Relaxed structures from a DFT study of a Ga dangling bond (backed by two As and one O) near the interface of Al2O3 on cation-terminated In0.5Ga0.5As(001)

They can include metastable forms and reference structures, such as a clean host or a free molecule. Learned potentials proposed many of the starting structures, and made any amorphous part.

A periodic cell (Al116As96Ga56H3In56O196, net moment 1 μB), relaxed in HSE06:
523
Lattice="11.849 11.7451 0 -11.849 11.7451 0 0.4268 0.5867 31.418" pbc="T T T"
In -5.332 5.637 0.025
In -5.332 17.38 0.025
Ga -2.762 3.129 0.081
O -3.983 10.577 0.124
O 7.865 10.575 0.124
In -11.349 11.847 0.075
In 0.499 11.847 0.073
Ga -2.76 14.875 0.081
Ga 2.672 3.31 0.237
Ga 2.673 15.057 0.234
In -0.425 6.609 0.272
In -0.424 18.354 0.271
In -5.704 11.796 0.459
In 6.144 11.795 0.458
Ga -8.918 9.165 0.845
Ga 2.929 9.164 0.846
Ga -2.88 9.265 0.837
Ga 8.969 9.264 0.837
As 4.401 4.742 1.522
As 4.402 16.488 1.52
As -1.584 4.709 1.655
As -4.192 13.545 1.658
As 7.656 13.544 1.658
As -1.582 16.455 1.654
As -4.307 7.454 1.757
As 1.557 7.467 1.823
As -10.148 13.409 1.829
As 1.701 13.411 1.826
As -4.306 19.197 1.757
As 1.558 19.212 1.822
As -1.294 10.768 1.873
As 10.555 10.767 1.873
As -7.408 10.625 2.014
As 4.441 10.625 2.013
In 0.062 3.218 3.11
In -5.905 15.011 3.075
In 0.063 14.963 3.11
In 5.943 15.012 3.074
Ga 3.118 6.084 3.194
Ga -2.812 12.104 3.227
Ga 9.037 12.103 3.226
Ga 3.12 17.83 3.194
Ga -2.942 6.071 3.254
In -5.831 8.961 3.283
In 6.018 8.96 3.281
In 0.097 9.115 3.307
Ga -2.941 17.815 3.255
In 0.098 20.859 3.307
Ga -8.824 12.092 3.404
Ga 3.025 12.093 3.402
As 1.702 4.628 4.631
As -4.198 10.533 4.629
As 7.651 10.532 4.628
As 1.702 16.374 4.629
As -1.518 1.841 4.709
As -4.311 4.623 4.694
As -7.492 7.598 4.734
As -1.528 7.579 4.679
As 4.357 7.596 4.733
As -7.366 13.55 4.72
As -1.518 13.587 4.71
As 4.482 13.551 4.719
As -4.31 16.366 4.695
As -1.527 19.323 4.679
As -10.15 10.54 4.792
As 1.698 10.541 4.791
In 0.118 6.127 6.111
Ga -2.871 9.077 6.145
Ga 8.979 9.075 6.144
In -5.792 11.994 6.128
In 6.056 11.993 6.125
In 0.119 17.871 6.112
In 0.061 0.314 6.155
Ga -2.904 3.226 6.19
Ga 3.058 3.221 6.168
In -5.851 6.137 6.164
In 5.999 6.135 6.163
Ga -8.801 9.083 6.238
Ga 3.047 9.081 6.236
In 0.059 12.058 6.154
Ga -2.904 14.971 6.194
Ga 3.056 14.967 6.167
As 1.687 1.751 7.63
As -1.498 4.692 7.615
As 4.409 4.683 7.645
As -4.251 7.624 7.62
As 1.667 7.594 7.645
As 7.599 7.622 7.619
As -7.403 10.567 7.64
As -1.517 10.557 7.615
As 4.445 10.565 7.637
As 10.333 10.557 7.614
As -4.241 13.467 7.648
As 1.684 13.497 7.629
As 7.608 13.468 7.642
As -1.499 16.439 7.618
As 4.408 16.429 7.643
As 1.667 19.34 7.646
In 0.083 3.215 9.098
Ga 3.048 6.142 9.107
Ga -2.862 6.16 9.077
In -5.835 9.084 9.114
In 0.064 9.082 9.085
In 6.012 9.081 9.11
Ga -8.791 12.028 9.096
Ga -2.867 12.007 9.113
Ga 3.055 12.027 9.092
Ga 8.982 12.01 9.106
In -5.835 14.956 9.1
In 0.081 14.958 9.099
In 6.012 14.955 9.095
Ga -2.862 17.908 9.082
Ga 3.048 17.887 9.107
In 0.065 20.829 9.086
As -4.228 4.696 10.547
As -10.186 10.557 10.543
As 1.662 10.556 10.541
As 1.666 4.701 10.568
As -1.502 7.6 10.573
As 4.427 7.588 10.574
As -4.233 10.539 10.583
As 7.615 10.542 10.572
As -7.431 13.499 10.572
As -1.496 13.478 10.581
As 4.414 13.499 10.565
As 10.354 13.478 10.576
As -4.227 16.443 10.553
As 1.662 16.448 10.567
As 4.428 19.334 10.574
As -1.503 19.352 10.577
Ga -2.856 3.238 12.013
Ga 3.04 3.239 12.009
Ga -2.881 9.044 12.038
Ga 3.008 9.053 11.975
Ga 8.965 9.057 12.034
In -5.794 12.061 12.031
In 6.048 12.057 12.018
Ga -2.854 14.987 12.021
Ga 3.035 14.982 12.003
Ga 3.011 20.8 11.976
In -5.797 6.15 12.064
In 0.095 6.156 12.078
In 6.051 6.152 12.069
In 0.093 12.006 12.066
In 11.944 12.011 12.065
In 0.094 17.904 12.08
As -7.444 10.524 13.363
As 4.399 10.525 13.359
As 1.659 1.821 13.487
As -1.483 4.658 13.542
As 4.432 4.667 13.496
As -1.524 10.497 13.496
As 10.323 10.508 13.496
As -4.214 13.566 13.503
As 1.657 13.566 13.484
As 7.627 13.56 13.486
As -1.484 16.411 13.548
As 4.422 16.416 13.485
As -4.194 7.584 13.577
As 1.669 7.65 13.551
As -4.197 19.347 13.57
As 1.669 19.4 13.551
Ga -8.764 12.031 14.767
Ga 3.077 12.027 14.766
Ga 3.061 6.128 14.94
In -5.853 9.146 14.883
In 5.989 9.155 14.883
Ga -2.849 12.046 14.905
Ga 8.991 12.05 14.898
Ga 3.062 17.879 14.941
In -5.846 14.97 15.025
In 5.977 14.954 14.996
In 0.089 3.233 15.089
Ga -2.822 6.072 15.075
In -0.035 9.006 15.055
In 0.092 14.982 15.088
Ga -2.822 17.844 15.067
In -0.029 20.766 15.053
As -10.244 10.722 16.224
As 1.6 10.712 16.221
As -4.393 10.767 16.309
As 7.45 10.777 16.309
As -7.319 13.238 16.337
As 4.522 13.235 16.334
As 4.502 7.588 16.374
As 4.508 19.328 16.378
As 1.769 4.71 16.491
As -1.449 13.358 16.5
As 10.375 13.359 16.488
As 7.642 16.295 16.529
As 1.772 16.457 16.488
As -4.173 16.337 16.556
As -1.449 7.451 16.678
As -1.447 19.215 16.673
Ga 2.9 9.066 17.415
Ga 2.901 20.81 17.415
Ga -3.088 9.112 17.5
Ga 8.762 9.127 17.498
Ga -8.766 14.661 17.638
Ga 3.083 14.663 17.637
In -5.435 6.452 17.796
In 6.406 6.475 17.797
In 0.418 0.517 18.014
In 0.431 12.25 18.021
Ga 8.872 14.578 18.009
Ga -2.978 14.546 18.084
O 1.539 8.006 18.166
O 1.538 19.753 18.162
In 0.502 6.198 18.303
In -5.772 12.116 18.287
In 6.097 12.15 18.285
In 0.5 17.947 18.293
O -4.465 8.162 18.391
O 7.388 8.177 18.394
O 1.631 2.135 18.591
O 1.634 13.879 18.59
O -4.005 13.178 18.945
O 7.857 13.248 18.932
H -2.211 3.723 19.029
O -7.501 15.081 18.955
O 4.349 15.085 18.952
O -9.013 10.021 19.096
O 2.84 10.025 19.096
O -3.077 10.15 19.126
O 8.771 10.171 19.122
O 3.391 6.022 19.522
O 3.389 17.769 19.521
Al 1.382 8.989 19.6
O -7.496 12.445 19.61
O 4.363 12.456 19.601
Al 1.379 20.733 19.598
O -6.104 10.248 19.68
O 5.755 10.268 19.677
O 0.744 4.634 19.764
Al 4.599 4.841 19.796
Al -4.609 9.295 19.759
Al 7.244 9.309 19.762
O 0.729 16.378 19.756
Al 4.597 16.588 19.798
O -5.766 17.588 19.785
O 6.083 17.583 19.788
O -0.309 9.351 19.855
O -0.186 11.777 19.937
O 11.666 11.781 19.934
O -0.312 21.1 19.854
Al 1.181 2.97 20.077
Al -1.633 10.64 20.131
Al 10.216 10.647 20.13
Al 4.068 10.798 20.146
Al 1.176 14.715 20.072
Al -7.788 10.788 20.154
O -0.03 6.968 20.47
O -0.033 18.715 20.463
Al -7.445 13.994 20.582
Al 4.405 14.002 20.58
O -0.348 2.509 20.828
Al -3.814 13.206 20.76
Al 8.044 13.229 20.753
O -0.362 14.254 20.81
O -5.545 13.95 20.906
O 6.306 13.96 20.903
Al 3.128 6.815 21.002
O 2.303 8.325 20.955
Al 3.126 18.561 21.002
O 2.299 20.07 20.955
O 2.632 2.942 21.094
O -2.247 12.231 21.123
O 9.604 12.241 21.116
O 2.625 14.689 21.09
Al 0.488 5.522 21.248
O -4.623 8.209 21.195
O 7.223 8.215 21.193
Al 0.484 17.269 21.24
Al -0.805 8.346 21.343
Al -0.809 20.094 21.338
Al -5.621 6.714 21.358
Al 6.229 6.717 21.355
O -2.224 9.537 21.413
O -7.057 15.772 21.379
O 4.782 15.773 21.381
O -2.23 21.284 21.405
O -3.241 14.848 21.463
O 8.603 14.847 21.502
Al -0.397 12.593 21.624
Al 11.457 12.593 21.623
O -8.628 10.627 21.805
O 3.223 10.631 21.799
Al -1.519 3.288 21.947
O -4.471 11.931 21.938
O 7.381 11.94 21.925
Al -1.52 15.033 21.94
Al -5.115 15.438 21.902
Al 6.746 15.437 21.912
O 2.152 5.666 21.995
O 4.585 6.931 21.985
O 2.146 17.411 21.989
O 4.582 18.676 21.985
O -0.856 4.914 22.235
O -7.509 12.948 22.18
O 4.341 12.95 22.172
O -0.859 16.659 22.228
O -4.881 17.187 22.347
Al 3.099 4.088 22.44
O -10.568 12.676 22.386
O 1.28 12.679 22.38
Al 3.097 15.836 22.436
O 6.964 17.187 22.354
O -1.918 7.392 22.471
Al -3.319 8.551 22.493
O 0.377 9.046 22.529
Al 2.193 9.257 22.47
O -1.92 19.139 22.466
Al -3.322 20.299 22.489
O 0.372 20.791 22.528
Al 2.188 21 22.471
Al -5.829 12.842 22.616
Al 6.021 12.843 22.61
Al -2.828 11.49 22.808
Al 9.018 11.495 22.802
Al -8.945 12.116 22.82
Al 2.905 12.119 22.812
O -0.943 11.438 23.018
O 10.903 11.437 23.01
O -0.807 14.07 23.248
O -0.808 2.328 23.259
O -5.274 14.444 23.352
O 6.564 14.443 23.358
Al -1.535 6.034 23.493
Al -1.535 17.78 23.487
O 1.639 3.749 23.61
O 2.919 8.104 23.629
O 1.637 15.496 23.608
O 2.915 19.848 23.629
O 4.19 4.761 23.694
O -3.262 9.96 23.663
O 8.584 9.962 23.658
O 4.186 16.509 23.695
Al 1.066 2.065 23.788
Al 3.839 6.565 23.798
O -4.214 7.689 23.832
Al -0.006 10.222 23.812
Al 1.069 13.811 23.784
Al 3.839 18.312 23.802
O -4.215 19.433 23.828
Al -0.01 21.969 23.811
Al -4.533 5.987 24.039
O -2.965 12.905 23.953
O 8.883 12.902 23.955
Al -4.53 17.73 24.033
O 1.825 10.33 24.064
O 1.821 22.074 24.064
O -2.864 5.18 24.243
O -2.862 16.923 24.237
O -0.064 6.361 24.443
O -5.64 12.216 24.384
O 6.211 12.209 24.378
O -9.022 13.032 24.361
O 2.827 13.034 24.355
O -0.065 18.107 24.439
Al -4.469 13.521 24.592
Al 7.377 13.518 24.592
Al 1.216 5.11 24.727
O 5.303 6.812 24.741
Al 1.215 16.857 24.725
O 5.305 18.562 24.739
Al -1.507 13.435 24.91
Al 10.341 13.436 24.914
Al -3.643 8.942 25.092
Al 8.206 8.943 25.089
Al 2.432 8.978 25.09
Al 2.43 20.723 25.09
O 0.27 1.463 25.236
O 2.661 5.941 25.248
O -0.792 9.559 25.236
O 0.271 13.21 25.232
Al -6.783 16.426 25.244
Al 5.065 16.419 25.242
O -5.02 16.54 25.24
O 6.827 16.539 25.242
O 2.659 17.69 25.248
O -0.794 21.306 25.235
O -5.464 9.556 25.398
O 6.385 9.553 25.396
O -2.344 19.314 25.547
O -2.343 7.569 25.55
Al -3.287 4.148 25.719
Al -0.417 7.772 25.703
Al -3.285 15.894 25.716
Al -0.418 19.518 25.701
O -1.583 3.368 25.797
O -1.581 15.113 25.792
Al -6.424 8.168 25.894
Al 5.425 8.166 25.893
Al -5.733 11.239 25.865
Al 6.115 11.236 25.86
Al -8.124 13.225 25.883
Al 3.724 13.223 25.88
O 7.869 14.268 26.049
O -7.203 14.796 25.965
O 4.644 14.792 25.963
O -3.979 14.27 26.05
O 1.276 8.316 26.208
O 3.756 8.764 26.21
O 1.274 20.061 26.208
O 3.755 20.511 26.209
O 1.061 4.314 26.31
O -2.067 12.255 26.288
O 9.78 12.255 26.291
O 1.061 16.06 26.308
O -7.234 11.831 26.546
O 4.614 11.829 26.54
O -3.223 9.707 26.683
O 8.625 9.706 26.681
Al -1.531 10.513 26.691
Al 10.317 10.513 26.692
Al 0.771 1.058 26.838
Al 0.77 12.803 26.835
O 4.553 5.376 26.907
O 4.552 17.119 26.904
Al 2.644 5.115 27.015
Al 2.644 16.86 27.014
Al -0.398 3.671 27.097
O -0.685 6.575 27.054
Al -2.448 6.661 27.054
O -5.254 7.482 27.084
O 6.595 7.482 27.084
O 0.278 11.186 27.057
O -9.425 13.243 27.122
O 2.423 13.241 27.118
Al -0.398 15.417 27.094
O -0.685 18.321 27.052
Al -2.448 18.408 27.052
O 0.278 22.931 27.059
O -4.865 12.063 27.218
O 6.982 12.061 27.215
O -3.116 5.061 27.256
O -3.112 16.805 27.253
Al -3.358 13.047 27.378
Al 8.488 13.046 27.379
Al 2.631 8.103 27.589
Al 2.63 19.848 27.589
Al -6.976 15.427 27.732
Al 4.871 15.425 27.731
O -0.267 2.074 27.876
O -0.267 13.819 27.873
O 1.947 6.463 27.979
Al -4.189 8.85 28.025
Al 7.659 8.85 28.023
O 1.947 18.208 27.978
Al 5.618 6.347 28.128
Al 5.617 18.091 28.126
O 3.124 3.822 28.205
O -0.995 9.463 28.204
O 3.122 15.566 28.203
O -0.996 21.208 28.204
Al 0.289 6.213 28.446
O 4.191 7.574 28.402
O -5.756 9.712 28.445
O 6.092 9.713 28.444
Al -6.406 12.137 28.354
Al 5.442 12.134 28.351
Al 0.288 17.959 28.444
O 4.192 19.319 28.4
O -2.961 7.477 28.463
O -6.915 13.86 28.471
O 4.932 13.857 28.468
O -3.08 14.437 28.526
O 8.762 14.436 28.527
O -5.574 16.38 28.476
O 6.271 16.38 28.477
O -2.961 19.222 28.461
Al 0.4 10.416 28.605
Al 0.4 22.16 28.606
O -0.072 4.502 28.688
O 1.994 9.537 28.676
Al -3.836 15.986 28.72
Al 8.009 15.986 28.721
O -0.072 16.247 28.685
O 1.995 21.282 28.676
O -2.585 12.085 28.844
O 9.263 12.085 28.846
Al -8.745 13.714 28.755
Al 3.103 13.711 28.751
O -8.107 11.916 29.14
O 3.741 11.914 29.137
Al -1.22 13.128 29.239
Al 10.63 13.125 29.241
Al -1.832 8.486 29.449
Al -6.629 8.572 29.422
Al 5.221 8.572 29.423
Al -1.833 20.23 29.448
O -3.374 9.525 29.496
O 8.474 9.525 29.495
O -0.378 7.198 29.677
O -0.051 11.761 29.722
O -0.379 18.943 29.676
O -0.05 23.505 29.723
O -5.655 7.116 29.754
O 6.194 7.117 29.755
Al -8.792 10.485 29.751
Al 3.056 10.484 29.751
Al -3.762 11.174 29.777
Al 8.086 11.173 29.778
O -5.315 12.044 29.835
O 6.533 12.043 29.834
O 1.739 2.133 29.915
O 1.739 13.877 29.912
Al 0.654 3.534 30.021
Al 0.655 15.28 30.018
O -3.534 4.758 30.444
O -3.532 16.503 30.442
O -0.948 2.677 30.558
O -7.646 9.387 30.575
O 4.203 9.387 30.575
O -0.947 14.423 30.556
H -7.703 14.996 30.687
H 4.147 15.001 30.682
O 1.5 4.641 31.074
O 1.501 16.387 31.07
O -1.397 8.793 31.179
O -9.679 10.782 31.237
O 2.169 10.782 31.237
O -1.398 20.538 31.178
